Relaxed crystal structures

Li3MgHg4 (Im-3m), relaxed in r2SCAN:
{"group": "Im-3m", "cell": {"a": 6.684}, "sites": [["Li", "6b", 0, 0.5, 0.5], ["Mg", "2a", 0, 0, 0], ["Hg", "8c", 0.25, 0.25, 0.25]]}

Li3Hg (Fm-3m), relaxed in r2SCAN:
{"group": "Fm-3m", "cell": {"a": 6.504}, "sites": [["Hg", "4a", 0, 0, 0], ["Li", "4b", 0.5, 0.5, 0.5], ["Li", "8c", 0.25, 0.25, 0.25]]}

LiHg3 (P63/mmc), relaxed in r2SCAN:
{"group": "P6_3/mmc", "cell": {"a": 6.417, "c": 4.819}, "sites": [["Li", "2c", "1/3", "2/3", 0.25], ["Hg", "6h", 0.8285, 0.657, 0.25]]}

Li2Hg3 (I213), relaxed in r2SCAN:
{"group": "I2_13", "cell": {"a": 7.541}, "sites": [["Li", "8a", 0.1079, 0.1079, 0.1079], ["Hg", "12b", 0.4335, 0, 0.25]]}

LiHg (Fm-3m), relaxed in r2SCAN:
{"group": "Fm-3m", "cell": {"a": 5.484}, "sites": [["Li", "4a", 0, 0, 0], ["Hg", "4b", 0.5, 0.5, 0.5]]}

Li3Mg2Hg2 (R-3m), relaxed in r2SCAN:
{"group": "R-3m", "cell": {"a": 4.781, "c": 20.344}, "sites": [["Li", "3a", 0, 0, 0], ["Li", "6c", 0, 0, 0.1423], ["Hg", "6c", 0, 0, 0.2739], ["Mg", "6c", 0, 0, 0.4178]]}

Li4Mg3Hg (R3m), relaxed in r2SCAN:
{"group": "R3m", "cell": {"a": 4.795, "c": 22.982}, "sites": [["Li", "3a", 0, 0, 0], ["Li", "3a", 0, 0, 0.1241], ["Li", "3a", 0, 0, 0.2469], ["Li", "3a", 0, 0, 0.3611], ["Mg", "3a", 0, 0, 0.4903], ["Hg", "3a", 0, 0, 0.6177], ["Mg", "3a", 0, 0, 0.744], ["Mg", "3a", 0, 0, 0.8793]]}

LiMg (R-3m), relaxed in r2SCAN:
{"group": "R-3m", "cell": {"a": 4.895, "c": 23.786}, "sites": [["Li", "6c", 0, 0, 0.059], ["Li", "6c", 0, 0, 0.1804], ["Mg", "6c", 0, 0, 0.3056], ["Mg", "6c", 0, 0, 0.4351]]}

Li4Mg3Hg2 (R3), relaxed in r2SCAN:
{"group": "R3", "cell": {"a": 8.139, "c": 8.928}, "sites": [["Li", "3a", 0, 0, 0], ["Hg", "3a", 0, 0, 0.3101], ["Hg", "3a", 0, 0, 0.6922], ["Li", "9b", 0.3356, 0.0003, 0.0413], ["Mg", "9b", 0.6651, 0.0122, 0.8522]]}

Li5Mg4Hg (C2/m), relaxed in r2SCAN:
{"group": "C2/m", "cell": {"a": 10.224, "b": 4.78, "c": 8.358, "beta": 105.04}, "sites": [["Hg", "2a", 0, 0, 0], ["Li", "2d", 0, 0.5, 0.5], ["Li", "4i", 0.283, 0, 0.0923], ["Li", "4i", 0.2113, 0, 0.4006], ["Mg", "4i", 0.5874, 0, 0.1929], ["Mg", "4i", 0.9063, 0, 0.3006]]}

Li4Mg3Hg2 (C2/m), relaxed in r2SCAN:
{"group": "C2/m", "cell": {"a": 9.862, "b": 4.654, "c": 8.713, "beta": 123.2}, "sites": [["Mg", "2a", 0, 0, 0], ["Mg", "4i", 0.3562, 0, 0.1274], ["Hg", "4i", 0.6966, 0, 0.2453], ["Li", "4i", 0.0172, 0, 0.3551], ["Li", "4i", 0.3229, 0, 0.4444]]}

Li4Mg3Hg2 (C2/m), relaxed in r2SCAN:
{"group": "C2/m", "cell": {"a": 9.959, "b": 4.813, "c": 7.488, "beta": 102.41}, "sites": [["Mg", "2a", 0, 0, 0], ["Mg", "4i", 0.125, 0, 0.6572], ["Hg", "4i", 0.2139, 0, 0.3087], ["Li", "4i", 0.3282, 0, 0.013], ["Li", "4i", 0.4311, 0, 0.6593]]}

Li4Mg3Hg (R3m), relaxed in r2SCAN:
{"group": "R3m", "cell": {"a": 4.781, "c": 23.315}, "sites": [["Li", "3a", 0, 0, 0], ["Li", "3a", 0, 0, 0.1277], ["Li", "3a", 0, 0, 0.2441], ["Li", "3a", 0, 0, 0.3678], ["Hg", "3a", 0, 0, 0.4872], ["Mg", "3a", 0, 0, 0.615], ["Mg", "3a", 0, 0, 0.7471], ["Mg", "3a", 0, 0, 0.8729]]}

Li5Mg4Hg (P2/m), relaxed in r2SCAN:
{"group": "P2/m", "cell": {"a": 5.692, "b": 4.767, "c": 7.442, "beta": 101.92}, "sites": [["Hg", "1a", 0, 0, 0], ["Li", "1h", 0.5, 0.5, 0.5], ["Li", "2m", 0.3802, 0, 0.8114], ["Mg", "2m", 0.7931, 0, 0.6116], ["Li", "2n", 0.8822, 0.5, 0.3065], ["Mg", "2n", 0.2822, 0.5, 0.0996]]}

Li3Mg2Hg (P3m1), relaxed in r2SCAN:
{"group": "P3m1", "cell": {"a": 4.725, "c": 5.823}, "sites": [["Li", "1a", 0, 0, 0], ["Li", "1b", "1/3", "2/3", 0.1259], ["Mg", "1c", "2/3", "1/3", 0.33], ["Li", "1a", 0, 0, 0.5286], ["Mg", "1b", "1/3", "2/3", 0.6474], ["Hg", "1c", "2/3", "1/3", 0.835]]}
